Relaxed surfaces of HfZrO4 (P-1)

Miller indices refer to the conventional cell with roughly a = 7.2 Å, b = 7.6 Å, c = 9.2 Å, alpha = 83.1°, beta = 92.5°, gamma = 116.7°. A slab's termination, or an adsorbate's site, needn't be the most stable one. Unless it was free, the lattice is the bulk crystal's, which may come from another functional.

A (001) slab (6 Hf, 24 O and 6 Zr atoms), relaxed in RPBE:
36
Lattice="7.2893 0 0 -3.4085 6.897 0 0 0 23.7375" pbc="T T F"
O 3.191 2.512 7.607
O 0.982 0.301 7.933
O 5.966 2.286 7.906
O 0.868 6.686 8.451
Zr 6.389 0.464 8.569
Zr 4.575 3.563 8.629
O 3.004 5.112 8.665
Zr 2.604 1.059 8.776
Hf 1.059 4.696 9.193
O -1.025 4.743 9.48
O 1.216 2.692 9.697
O 4.085 2.427 10.179
O 6.579 0.605 10.598
O 2.122 0.401 10.868
O 1.117 5.29 11.092
Hf 0.744 1.89 11.512
Hf -1.059 5.4 11.535
O 4.256 4.87 11.773
O -0.846 3.195 11.965
Hf 4.469 2.665 12.203
Hf 2.666 6.175 12.226
O 2.293 2.775 12.646
O 4.697 0.767 12.87
O 0.239 0.563 13.139
O -0.675 5.638 13.558
O 2.194 5.373 14.04
O 4.435 3.322 14.257
Hf 2.351 3.37 14.545
Zr 4.215 0.11 14.962
O 0.406 2.953 15.073
Zr -1.165 4.502 15.108
Zr 0.429 0.704 15.168
O 2.542 1.379 15.286
O 5.837 0.867 15.805
O -2.556 5.779 15.832
O 0.219 5.553 16.131

A (001) slab with H added as an adsorbate (1 H, 6 Hf, 24 O and 6 Zr atoms, net moment 1 μB), relaxed in RPBE with the first 23 atoms held:
37
Lattice="7.2893 0 0 -3.4085 6.897 0 0 0 23.7375" pbc="T T F"
O 3.191 2.512 6.357
O 0.982 0.301 6.683
O 5.966 2.286 6.656
O 0.868 6.686 7.201
Zr 6.389 0.464 7.319
Zr 4.575 3.563 7.379
O 3.004 5.112 7.415
Zr 2.604 1.059 7.526
Hf 1.059 4.696 7.943
O -1.025 4.743 8.23
O 1.216 2.692 8.447
O 4.085 2.427 8.929
O 6.579 0.605 9.348
O 2.122 0.401 9.618
O 1.117 5.29 9.842
Hf 0.744 1.89 10.262
Hf -1.059 5.4 10.285
O 4.256 4.87 10.523
O -0.846 3.195 10.715
Hf 4.469 2.665 10.953
Hf 2.666 6.175 10.976
O 2.293 2.775 11.396
O 4.697 0.767 11.62
O 0.229 0.559 11.881
O -0.571 5.715 12.308
O 2.183 5.365 12.796
O 4.366 3.239 13.053
Hf 2.287 3.374 13.293
Zr 4.1 0.132 13.602
Zr -1.303 4.373 13.747
O 0.352 2.94 13.8
Zr 0.356 0.689 13.907
O 2.487 1.359 14.063
O 5.752 0.846 14.49
O -2.523 5.784 14.545
O 0.331 5.492 15.01
H 0.091 5.712 15.92
